Relaxed point defects in Ga7AlP8 (F-43m)

Each is one defect in a periodic cell, named by the atoms that it adds and removes. Nearby atoms may have rearranged, and its site needn't be the most stable one. Unless it was free, the lattice is the bulk crystal's, which may come from another functional.

One interstitial Ga atom (Al4Ga29P32, charge +3), relaxed in r2SCAN:
65
Lattice="0 10.912 0 -10.912 0 0 0 0 10.912" pbc="T T T"
P -6.852 1.331 1.331
P -9.576 4.05 1.33
P -4.089 4.075 1.347
P -6.834 6.818 1.34
P -1.345 6.837 1.325
P -4.065 9.559 1.324
P -1.361 1.344 1.357
P -9.562 9.549 1.358
Ga -5.456 2.565 2.713
Ga -0.007 2.707 2.717
Ga -8.343 5.445 2.711
Ga -5.471 5.45 2.699
Ga -2.581 5.446 2.714
Ga -10.907 8.175 2.708
Ga -5.457 8.326 2.713
Ga -8.198 10.903 2.717
Ga -2.726 10.906 2.711
P -9.564 1.343 4.075
P -4.074 1.327 4.107
P -6.832 4.069 4.089
P -1.349 4.05 4.104
P -9.578 6.828 4.108
P -4.104 6.797 4.092
P -1.357 9.544 4.054
P -6.854 9.555 4.102
Ga -0.012 5.441 5.446
Ga -5.464 10.895 5.444
Ga -8.283 2.627 5.544
Ga -2.722 2.705 5.461
Ga -8.197 8.177 5.458
Ga -2.642 8.268 5.518
Al -0.009 10.893 5.459
Al -5.47 5.432 5.576
P -6.812 1.339 6.818
P -1.368 1.346 6.81
P -9.569 4.095 6.821
P -4.079 4.055 6.828
P -6.848 6.823 6.83
P -1.364 6.801 6.808
P -9.556 9.531 6.808
P -4.108 9.544 6.811
Ga -5.458 2.708 8.173
Ga -0.01 2.7 8.171
Ga -8.196 5.447 8.175
Ga -2.73 5.445 8.159
Ga -5.457 8.171 8.16
Ga -0.003 8.178 8.168
Ga -8.205 10.893 8.167
Ga -2.726 10.903 8.17
P -9.557 1.346 9.529
P -4.108 1.342 9.531
P -6.849 4.054 9.514
P -1.362 4.099 9.52
P -9.563 6.799 9.532
P -4.062 6.839 9.511
P -6.805 9.543 9.518
P -1.36 9.544 9.523
Ga -5.456 5.449 10.741
Ga -2.641 2.635 10.803
Ga -8.275 8.271 10.801
Ga -8.202 2.703 10.885
Al -0.004 5.442 10.896
Ga -2.709 8.193 10.882
Al -5.463 10.9 10.897
Ga -0.006 10.902 10.886

One interstitial Ga atom (Al4Ga29P32, charge +1), loosely relaxed in r2SCAN:
65
Lattice="0 10.912 0 -10.912 0 0 0 0 10.912" pbc="T T T"
Al -10.877 5.486 0.016
Ga -8.176 8.188 0.003
P -6.855 1.386 1.375
Ga -4.036 1.418 1.431
P -1.325 1.363 1.369
P -9.543 4.106 1.373
P -4.087 4.126 1.372
P -6.814 6.829 1.363
P -1.345 6.82 1.373
P -9.535 9.55 1.365
P -4.068 9.508 1.373
Ga -8.194 0.002 2.746
Ga -8.203 5.497 2.723
Ga -10.87 8.163 2.724
Ga -5.45 8.17 2.747
Ga -10.888 2.747 2.752
Ga -2.704 5.478 2.753
Ga -2.592 10.768 2.845
Ga -5.593 2.86 2.852
P -9.545 1.369 4.11
P -4.082 1.369 4.12
P -1.348 4.103 4.105
P -9.537 6.83 4.109
P -4.084 6.818 4.111
P -6.815 9.548 4.093
P -6.899 4.186 4.178
P -1.268 9.469 4.178
Al -10.876 0.005 5.494
Ga -8.207 2.724 5.487
Ga -2.703 2.75 5.474
Ga -10.9 5.467 5.464
Al -5.449 5.488 5.495
Ga -8.171 8.195 5.468
Ga -2.728 8.158 5.485
Ga -5.464 10.9 5.468
P -6.815 1.373 6.818
P -1.348 1.373 6.821
P -9.537 4.11 6.829
P -4.08 4.104 6.822
P -6.812 6.839 6.836
P -1.344 6.83 6.831
P -4.079 9.548 6.818
P -9.526 9.554 6.837
Ga -8.176 0.009 8.18
Ga -10.876 2.724 8.159
Ga -5.457 2.747 8.166
Ga -8.172 5.473 8.193
Ga -2.729 5.489 8.159
Ga -10.89 8.192 8.194
Ga -5.445 8.188 8.179
Ga -2.706 10.907 8.165
P -9.543 1.368 9.546
P -4.087 1.365 9.509
P -6.82 4.094 9.547
P -1.275 4.178 9.471
P -4.084 6.822 9.546
P -6.831 9.533 9.523
P -1.359 9.543 9.545
P -9.53 6.833 9.56
Ga -2.605 2.844 10.763
Ga -8.204 2.75 10.906
Ga -5.468 5.473 10.897
Ga -2.701 8.159 10.905
Ga -10.889 10.893 10.895
Al -5.501 10.865 10.875

One interstitial Ga atom (Al4Ga29P32, charge +2, atomic moments summing to 0.6 μB), relaxed in r2SCAN:
65
Lattice="0 10.912 0 -10.912 0 0 0 0 10.912" pbc="T T T"
P -6.849 1.329 1.331
P -1.359 1.344 1.349
P -9.576 4.056 1.33
P -4.077 4.053 1.33
P -6.852 6.828 1.328
P -1.345 6.835 1.331
P -9.563 9.547 1.349
P -4.069 9.56 1.329
Ga -5.458 2.578 2.715
Ga -0.004 2.704 2.712
Ga -8.328 5.447 2.714
Ga -5.464 5.445 2.701
Ga -2.601 5.447 2.715
Ga -0.001 8.188 2.713
Ga -5.457 8.306 2.713
Ga -8.204 10.9 2.713
Ga -2.715 10.903 2.711
P -9.569 1.338 4.072
P -4.071 1.325 4.101
P -6.856 4.049 4.111
P -1.343 4.058 4.098
P -9.58 6.832 4.102
P -4.087 6.819 4.114
P -1.363 9.541 4.068
P -6.847 9.562 4.099
Ga -8.266 2.643 5.511
Ga -2.72 2.709 5.453
Ga -0.007 5.445 5.451
Ga -8.195 8.182 5.452
Ga -2.668 8.237 5.511
Ga -5.46 10.9 5.452
Al -0.011 10.893 5.452
Al -5.469 5.436 5.56
P -6.816 1.343 6.815
P -1.366 1.348 6.809
P -9.565 4.09 6.817
P -4.076 4.062 6.826
P -6.843 6.827 6.828
P -1.357 6.806 6.814
P -9.555 9.538 6.808
P -4.099 9.547 6.814
Ga -5.454 2.706 8.168
Ga -0.009 2.709 8.17
Ga -8.2 5.449 8.169
Ga -2.719 5.444 8.164
Ga -5.459 8.184 8.166
Ga 0.001 8.177 8.169
Ga -8.196 10.896 8.169
Ga -2.727 10.904 8.17
P -9.557 1.347 9.527
P -4.106 1.338 9.528
P -6.846 4.058 9.507
P -1.363 4.088 9.526
P -9.567 6.799 9.528
P -4.067 6.835 9.509
P -6.817 9.54 9.526
P -1.361 9.543 9.525
Ga -2.67 2.643 10.827
Ga -5.457 5.447 10.757
Ga -8.265 8.236 10.827
Ga -8.198 2.706 10.885
Al -0.009 5.442 10.892
Ga -2.714 8.189 10.886
Al -5.465 10.896 10.892
Ga -0.004 10.902 10.889

One interstitial Al atom (Al5Ga28P32, charge +3), relaxed in r2SCAN:
65
Lattice="0 10.912 0 -10.912 0 0 0 0 10.912" pbc="T T T"
Ga -8.184 2.705 -0.001
Al -10.901 5.44 0.007
Ga -10.894 10.899 0
Al -5.447 10.901 0.01
P -1.333 6.837 1.345
P -4.051 9.557 1.349
P -6.834 1.334 1.358
P -1.341 1.348 1.379
P -9.557 4.053 1.356
P -4.082 4.077 1.372
P -6.809 6.805 1.371
P -9.537 9.539 1.382
Ga -5.443 2.571 2.739
Ga -10.894 2.703 2.744
Ga -8.317 5.448 2.734
Ga -2.564 5.444 2.737
Al -5.427 5.455 2.715
Ga -10.896 8.177 2.733
Ga -5.441 8.323 2.736
Ga -8.178 10.897 2.741
Ga -2.709 10.909 2.733
P -9.54 1.339 4.097
P -4.059 1.33 4.128
P -6.805 4.084 4.098
P -1.33 4.054 4.125
P -9.561 6.828 4.126
P -4.096 6.79 4.111
P -1.344 9.545 4.079
P -6.833 9.552 4.129
Ga -8.248 2.636 5.55
Ga -2.703 2.704 5.482
Ga -10.899 5.44 5.473
Ga -8.183 8.178 5.481
Ga -2.632 8.26 5.539
Al -10.904 10.896 5.48
Ga -5.442 10.895 5.472
Al -5.455 5.431 5.6
P -6.79 1.342 6.838
P -1.349 1.347 6.837
P -9.54 4.093 6.84
P -4.062 4.054 6.849
P -1.342 6.802 6.832
P -9.538 9.538 6.833
P -4.086 9.543 6.837
P -6.831 6.823 6.85
Ga -10.897 2.704 8.192
Ga -5.436 2.704 8.198
Ga -8.179 5.448 8.199
Ga -2.709 5.444 8.179
Ga -10.891 8.179 8.195
Ga -5.442 8.174 8.183
Ga -8.183 10.9 8.19
Ga -2.705 10.901 8.197
P -6.832 4.052 9.535
P -1.343 4.098 9.54
P -4.051 6.834 9.529
P -6.785 9.548 9.54
P -9.538 1.347 9.555
P -4.09 1.339 9.558
P -9.542 6.797 9.56
P -1.339 9.542 9.551
Ga -2.627 2.639 10.826
Ga -5.44 5.445 10.761
Ga -8.24 8.262 10.828
Ga -2.7 8.191 10.9

P in place of one Ga atom (Al4Ga27P33, charge +1, atomic moments summing to 0.5 μB), relaxed in r2SCAN:
64
Lattice="0 10.912 0 -10.912 0 0 0 0 10.912" pbc="T T T"
Ga -8.203 2.71 0.044
Ga -5.467 5.445 0.009
Ga -2.719 8.193 0.002
P -0.054 10.859 0.051
P -1.338 1.406 1.335
P -9.507 9.575 1.334
P -6.801 1.368 1.364
P -9.545 4.11 1.365
P -4.087 4.095 1.37
P -6.817 6.825 1.37
P -1.358 6.829 1.352
P -4.083 9.555 1.353
Ga -8.152 0.031 2.74
Ga -5.449 2.739 2.734
Ga -10.881 2.759 2.741
Ga -8.174 5.463 2.734
Ga -2.727 5.471 2.721
Ga -5.441 8.186 2.721
Ga -0.007 8.193 2.715
Ga -2.719 10.905 2.715
P -9.549 1.363 4.091
P -4.09 1.36 4.085
P -6.824 4.088 4.097
P -1.374 4.094 4.081
P -9.552 6.823 4.085
P -4.096 6.816 4.091
P -6.818 9.538 4.081
P -1.357 9.554 4.079
Al -0.001 0 5.449
Ga -2.739 2.739 5.444
Ga -8.173 8.174 5.444
Ga -2.727 8.186 5.437
Ga -8.187 2.726 5.46
Ga -0.015 5.445 5.462
Al -5.46 5.452 5.456
Ga -5.466 10.897 5.462
P -6.846 1.356 6.84
P -1.371 1.368 6.8
P -9.557 4.066 6.841
P -4.102 4.088 6.819
P -6.824 6.811 6.82
P -1.374 6.826 6.813
P -9.544 9.542 6.8
P -4.086 9.538 6.814
Ga -2.746 0.031 8.151
Ga -5.465 2.725 8.182
Ga -0.049 2.711 8.199
Ga -8.187 5.446 8.182
Ga -2.739 5.464 8.168
Ga -10.882 8.166 8.15
Ga -5.448 8.173 8.169
Ga -8.201 10.863 8.198
P -4.096 1.365 9.545
P -1.372 4.11 9.54
P -9.547 6.817 9.545
P -4.09 6.823 9.547
P -6.803 9.541 9.54
P -1.336 9.576 9.503
P -9.651 1.26 9.647
P -6.846 4.065 9.552
Ga -2.745 2.759 10.879
Al -0.001 5.461 10.907
Ga -8.153 8.167 10.88
Al -5.452 10.911 10.907

P in place of one Al atom (Al7Ga56P65, charge +2), relaxed in r2SCAN:
128
Lattice="-10.912 0 10.912 0 10.912 10.912 -10.912 10.912 0" pbc="T T T"
Ga -2.732 2.73 0.005
Ga -5.455 5.455 0.022
P -1.365 1.361 1.366
P -4.092 4.089 1.371
P -6.821 6.82 1.371
P -9.548 9.543 1.366
Ga -0.002 2.73 2.733
Ga -2.73 5.46 2.731
Ga -10.913 8.177 2.734
Ga -13.646 10.91 2.735
Ga -8.181 10.907 2.733
P -4.092 1.368 4.092
P -6.818 4.094 4.095
P -1.37 4.089 4.091
P -9.544 6.819 4.093
P -4.093 6.819 4.094
P -12.291 9.532 4.095
P -6.822 9.541 4.092
P -9.533 12.29 4.092
Ga -5.457 0.017 5.457
Ga -8.181 2.729 5.451
Ga -2.732 2.729 5.463
Ga -10.893 5.455 5.459
Al -5.458 5.459 5.457
Ga -0.02 5.456 5.455
Ga -13.631 8.191 5.513
Ga -8.185 8.182 5.463
Ga -2.729 8.182 5.451
Al -10.914 10.915 5.462
Ga -5.457 10.89 5.458
Ga -8.193 13.629 5.513
P -6.822 1.368 6.822
P -9.543 4.089 6.823
P -4.095 4.095 6.817
P -12.257 6.822 6.825
P -6.821 6.82 6.821
P -1.37 6.82 6.822
P -4.092 9.54 6.823
P -15.003 9.566 6.823
P -9.552 9.551 6.817
P -12.277 12.277 6.82
P -6.822 12.256 6.823
P -9.568 15.002 6.82
Ga -10.909 2.729 8.182
Ga -13.629 5.509 8.197
Ga -8.183 5.46 8.183
Ga -16.312 8.191 8.195
Ga -10.899 8.197 8.196
Ga -5.463 8.181 8.185
Ga -19.091 10.91 8.18
Ga -13.63 10.924 8.196
Ga -8.197 10.899 8.197
Ga -2.732 10.906 8.182
Ga -16.362 13.642 8.181
Ga -10.925 13.63 8.197
Ga -5.512 13.628 8.195
Ga -8.191 16.309 8.192
Ga -13.642 16.36 8.183
Ga -10.911 19.088 8.18
P -9.548 1.36 9.549
P -12.288 4.089 9.537
P -6.822 4.089 9.543
P -9.549 6.819 9.549
P -4.093 6.819 9.544
P -17.731 9.532 9.535
P -1.364 9.543 9.549
P -15.006 12.276 9.549
P -4.09 12.289 9.535
P -9.531 17.728 9.532
P -15.001 6.821 9.569
P -12.275 9.551 9.55
P -6.818 9.55 9.551
P -9.551 12.275 9.55
P -12.274 15.007 9.551
P -6.82 15.002 9.569
Ga -8.181 2.729 10.91
Al -10.914 5.468 10.913
Ga -5.459 5.456 10.893
Ga -13.629 8.197 10.925
Ga -8.196 8.196 10.9
Al -16.364 10.914 10.913
Ga -10.913 10.913 10.913
Al -5.464 10.915 10.914
Ga -13.63 13.63 10.901
Ga -8.198 13.63 10.925
Al -10.914 16.367 10.913
Ga -13.645 19.089 10.913
Ga -8.18 19.089 10.913
Ga -10.912 21.819 10.914
P -9.537 4.09 12.288
P -12.278 6.82 12.278
P -6.825 6.822 12.257
P -4.094 9.533 12.29
P -15.008 9.551 12.274
P -9.551 9.551 12.275
P -17.734 12.29 12.292
P -12.275 12.276 12.275
P -6.821 12.277 12.277
P -15.006 15.003 12.258
P -9.552 15.008 12.274
P -12.294 17.73 12.294
Ga -8.197 5.51 13.629
Ga -16.362 8.182 13.642
Ga -10.925 8.197 13.63
Ga -5.512 8.193 13.63
Ga -13.629 10.899 13.629
Ga -8.196 10.924 13.63
Ga -16.313 13.629 13.633
Ga -10.901 13.63 13.63
Ga -5.463 13.641 13.644
Ga -13.634 16.311 13.634
Ga -8.184 16.36 13.642
P -9.569 6.822 15.001
P -12.275 9.55 15.008
P -6.823 9.567 15.002
P -15.004 12.255 15.004
P -9.549 12.276 15.007
P -12.258 15.002 15.005
P -17.671 15.07 15.067
P -15.073 17.668 15.071
Ga -8.195 8.192 16.313
Ga -13.632 13.629 16.314
Al -10.913 10.915 16.363
P -16.369 16.363 16.37
P -9.535 9.533 17.731
P -12.292 12.29 17.736
P -15.067 15.068 17.671
P -17.668 17.669 17.667

P in place of one Ga atom (Al8Ga55P65, charge +2), relaxed in r2SCAN:
128
Lattice="-10.912 0 10.912 0 10.912 10.912 -10.912 10.912 0" pbc="T T T"
P -1.299 1.3 1.299
P -9.61 9.611 1.304
P -4.077 4.073 1.363
P -6.834 6.831 1.364
P -4.077 1.356 4.077
P -6.819 4.088 4.095
P -1.363 4.074 4.078
P -9.55 6.831 4.079
P -4.091 6.816 4.092
P -12.274 9.548 4.114
P -6.834 9.544 4.08
P -9.543 12.278 4.113
Al -5.458 5.455 5.458
Ga -8.19 8.183 5.462
Al -10.911 10.915 5.476
Ga -13.64 13.632 5.457
P -6.836 1.357 6.836
P -9.551 4.075 6.836
P -4.094 4.089 6.819
P -12.277 6.82 6.821
P -6.823 6.817 6.824
P -1.363 6.831 6.835
P -15.005 9.547 6.821
P -9.548 9.547 6.822
P -4.079 9.544 6.835
P -12.279 12.277 6.824
P -6.821 12.276 6.821
P -9.549 15.003 6.822
Ga -8.19 5.454 8.191
Ga -10.914 8.185 8.186
Ga -5.46 8.183 8.191
Ga -13.64 10.909 8.186
Ga -8.186 10.911 8.186
Ga -16.368 13.633 8.187
Ga -10.911 13.637 8.187
Ga -13.639 16.361 8.188
P -12.278 4.113 9.547
P -15.005 6.82 9.548
P -9.547 6.823 9.547
P -12.277 9.547 9.548
P -6.823 9.546 9.548
P -15.001 12.276 9.548
P -9.549 12.275 9.549
P -4.113 12.279 9.543
P -12.277 15.001 9.548
P -6.821 15.003 9.548
P -9.547 17.712 9.547
P -9.616 1.299 9.615
P -6.836 4.074 9.551
P -4.079 6.832 9.551
P -17.713 9.548 9.55
P -1.303 9.611 9.61
Al -10.914 5.477 10.912
Ga -13.64 8.185 10.911
Ga -8.185 8.184 10.915
Al -16.351 10.916 10.915
Ga -10.913 10.911 10.913
Al -5.476 10.916 10.91
Ga -13.639 13.638 10.915
Ga -8.187 13.638 10.912
Ga -16.369 16.366 10.924
Al -10.913 16.351 10.913
P -10.912 21.817 10.914
Ga -19.089 13.648 10.972
Ga -13.651 19.086 10.972
P -9.548 4.113 12.276
P -12.279 6.823 12.279
P -6.821 6.82 12.277
P -15.003 9.547 12.277
P -9.549 9.547 12.277
P -4.114 9.549 12.274
P -17.714 12.279 12.281
P -12.277 12.276 12.277
P -6.824 12.278 12.279
P -15.005 15.004 12.277
P -9.548 15.002 12.277
P -12.278 17.713 12.278
Ga -13.635 5.454 13.636
Ga -16.363 8.184 13.636
Ga -10.911 8.185 13.64
Ga -13.64 10.911 13.639
Ga -8.185 10.909 13.64
Ga -21.764 13.649 13.649
Ga -10.914 13.638 13.639
Ga -5.457 13.632 13.64
Ga -8.187 16.361 13.639
Ga -16.377 19.086 13.65
Ga -13.648 21.762 13.648
Ga -19.084 10.968 13.654
Ga -16.359 13.653 13.654
Ga -19.086 16.377 13.652
Ga -13.652 16.358 13.652
Ga -10.971 19.084 13.652
P -9.549 6.82 15.004
P -12.278 9.546 15.002
P -6.821 9.547 15.004
P -15.005 12.275 15.004
P -9.547 12.277 15.001
P -17.728 15.01 15.008
P -12.277 15.004 15.004
P -15.005 17.733 15.005
Al -10.916 10.916 16.35
Ga -13.635 8.184 16.365
Ga -16.369 10.923 16.369
Ga -8.187 13.632 16.368
Ga -19.083 13.654 16.379
Ga -13.655 13.653 16.357
Ga -21.814 16.365 16.368
Al -16.37 16.376 16.367
Ga -10.924 16.366 16.37
Ga -19.088 19.086 16.359
Ga -13.65 19.086 16.378
Ga -16.369 21.813 16.369
P -9.551 9.549 17.711
P -12.282 12.281 17.713
P -15.009 15.011 17.726
P -17.732 17.734 17.731
Ga -13.653 10.969 19.084
Ga -10.972 13.649 19.088
Ga -16.378 13.654 19.082
Ga -19.085 16.359 19.085
Ga -13.653 16.377 19.085
Ga -21.766 19.085 19.085
Ga -16.36 19.086 19.088
Ga -19.09 21.763 19.089
Ga -13.649 13.648 21.765
Ga -16.368 16.365 21.814
Ga -19.085 19.084 21.767

Ga in place of one P atom (Al8Ga57P63, charge -2), relaxed in r2SCAN:
128
Lattice="-10.912 0 10.912 0 10.912 10.912 -10.912 10.912 0" pbc="T T T"
P -1.367 1.362 1.364
P -4.094 4.095 1.365
P -6.815 6.815 1.366
P -9.549 9.544 1.363
Ga -10.912 8.181 2.739
Ga -5.46 8.196 2.735
Ga -13.641 10.908 2.739
Ga -8.184 10.915 2.73
P -4.095 1.365 4.097
P -6.819 4.087 4.094
P -1.361 4.091 4.094
P -9.544 6.812 4.095
P -4.093 6.815 4.09
P -12.272 9.548 4.099
P -6.819 9.553 4.094
P -9.55 12.278 4.091
Ga -8.175 8.194 5.449
Al -5.454 5.457 5.455
Ga -13.637 8.185 5.481
Al -10.911 10.917 5.473
Ga -13.623 13.642 5.455
P -6.814 1.363 6.818
P -9.545 4.093 6.817
P -4.097 4.09 6.814
P -12.256 6.802 6.806
P -6.82 6.814 6.816
P -1.368 6.82 6.821
P -9.526 9.535 6.79
P -4.091 9.544 6.82
P -15.014 9.565 6.812
P -12.29 12.291 6.803
P -6.821 12.277 6.821
P -9.551 15.005 6.822
Ga -10.913 2.736 8.184
Ga -8.177 5.449 8.2
Ga -13.639 5.475 8.185
Ga -16.346 8.184 8.187
Ga -10.918 8.204 8.193
Ga -5.466 8.183 8.185
Ga -19.087 10.908 8.184
Ga -13.615 10.895 8.211
Ga -8.204 10.908 8.182
Ga -16.368 13.642 8.199
Ga -10.913 13.618 8.185
Ga -13.64 16.354 8.185
P -9.547 1.364 9.545
P -6.819 4.09 9.549
P -9.531 6.8 9.527
P -4.093 6.818 9.545
Ga -12.271 9.533 9.547
P -6.823 9.55 9.549
P -1.365 9.546 9.548
P -15.023 12.291 9.535
P -6.82 15.002 9.543
P -12.273 4.099 9.55
P -15.018 6.803 9.566
P -17.725 9.55 9.552
P -9.53 12.29 9.562
P -4.091 12.275 9.55
P -12.274 15 9.553
P -9.549 17.733 9.551
Ga -10.91 0.002 10.913
Ga -13.638 2.736 10.911
Ga -8.185 2.733 10.916
Al -10.915 5.484 10.91
Ga -5.461 5.455 10.916
Ga -19.086 8.183 10.911
Ga -13.629 8.208 10.899
Ga -8.21 8.185 10.907
Al -16.353 10.919 10.915
Ga -10.936 10.896 10.888
Al -5.465 10.915 10.913
Ga -13.642 13.618 10.913
Ga -8.181 13.643 10.896
Al -10.913 16.363 10.913
Ga -13.644 19.093 10.915
P -9.554 4.099 12.27
P -12.298 6.803 12.29
P -6.823 6.826 12.272
P -15.033 9.537 12.296
P -9.539 9.567 12.285
P -4.094 9.552 12.274
P -17.736 12.279 12.277
P -12.263 12.29 12.293
P -6.825 12.277 12.278
P -15.003 15.007 12.274
P -9.548 15.002 12.276
P -12.275 17.732 12.278
Ga -10.909 2.732 13.639
Ga -13.622 5.45 13.645
Ga -8.186 5.459 13.637
Ga -10.917 8.185 13.614
Ga -5.459 8.182 13.642
Ga -13.645 10.911 13.62
Ga -8.183 10.889 13.64
Ga -16.369 13.644 13.64
Ga -10.928 13.641 13.641
Ga -5.453 13.635 13.637
Ga -13.645 16.367 13.645
Ga -8.184 16.364 13.637
P -9.553 6.825 15
P -6.821 9.547 15.005
P -12.275 9.552 14.998
P -15.005 12.278 15.005
P -9.546 12.275 14.998
P -17.732 15.01 15.004
P -12.279 15.002 15.004
P -15.001 17.738 15.006
Ga -10.909 5.456 16.366
Ga -13.638 8.185 16.357
Ga -8.183 8.181 16.365
Ga -16.368 10.917 16.369
Al -10.914 10.916 16.358
Ga -19.097 13.642 16.368
Ga -13.646 13.644 16.369
Ga -8.186 13.631 16.37
Al -16.369 16.376 16.367
Ga -10.929 16.361 16.364
Ga -16.368 21.801 16.368
P -9.551 9.554 17.728
P -12.275 12.278 17.731
P -15.006 15.011 17.73
P -17.731 17.736 17.734
Ga -10.908 8.182 19.091
Ga -13.641 10.914 19.094
Ga -16.366 13.642 19.091
Ga -19.094 16.368 19.092
Ga -16.372 16.361 21.805
